Relaxed surfaces of PtRu2Ga3 (Cmmm)

Miller indices refer to the conventional cell with roughly a = 4.3 Å, b = 12.8 Å, c = 3.1 Å. A slab's termination, or an adsorbate's site, needn't be the most stable one. Unless it was free, the lattice is the bulk crystal's, which may come from another functional.

A (131) slab (12 Ga, 4 Pt and 8 Ru atoms), relaxed in RPBE:
24
Lattice="5.3006 0 0 0.1616 7.5089 0 0 0 21.0705" pbc="T T F"
Ga 2.507 3.69 7.097
Ga 4.22 1.128 7.16
Pt 5.185 3.728 7.232
Ga 0.792 6.223 7.212
Ru 1.554 1.195 7.381
Ru 3.439 6.144 7.356
Ga 0.6 2.388 9.402
Pt 3.258 2.392 9.439
Ga 2.484 7.332 9.418
Ru 1.575 4.837 9.467
Ga 4.224 4.947 9.461
Ru 5.143 7.443 9.567
Ru 4.974 3.537 11.504
Pt 1.396 1.079 11.631
Ga 0.592 6.033 11.61
Ru 3.241 6.143 11.603
Ga 4.054 1.083 11.668
Ga 2.332 3.648 11.653
Ru 3.101 2.276 13.69
Ru 1.377 4.836 13.715
Pt 4.931 7.252 13.838
Ga 0.434 2.344 13.91
Ga 4.024 4.757 13.858
Ga 2.309 7.291 13.973

A (131) slab with CO added as an adsorbate (1 C, 12 Ga, 1 O, 4 Pt and 8 Ru atoms), relaxed in RPBE with the first 12 atoms held:
26
Lattice="5.3006 0 0 0.1616 7.5089 0 0 0 21.0705" pbc="T T F"
Ga 2.507 3.69 5.847
Ga 4.22 1.128 5.91
Pt 5.185 3.728 5.982
Ga 0.792 6.223 5.962
Ru 1.554 1.195 6.131
Ru 3.439 6.144 6.106
Ga 0.6 2.388 8.152
Pt 3.258 2.392 8.189
Ru 1.575 4.837 8.217
Ga 4.224 4.947 8.211
Ga 2.484 7.332 8.168
Ru 5.143 7.443 8.317
Ru 4.997 3.559 10.287
Pt 1.393 1.088 10.366
Ga 4.048 1.096 10.398
Ga 2.339 3.658 10.407
Ga 0.602 6.033 10.359
Ru 3.224 6.138 10.369
Ru 3.086 2.263 12.422
Pt 4.951 7.288 12.539
Ga 4.045 4.762 12.588
Ga 0.427 2.358 12.653
Ru 1.396 4.842 12.681
Ga 2.327 7.295 12.706
C 1.43 4.796 14.558
O 1.449 4.771 15.723
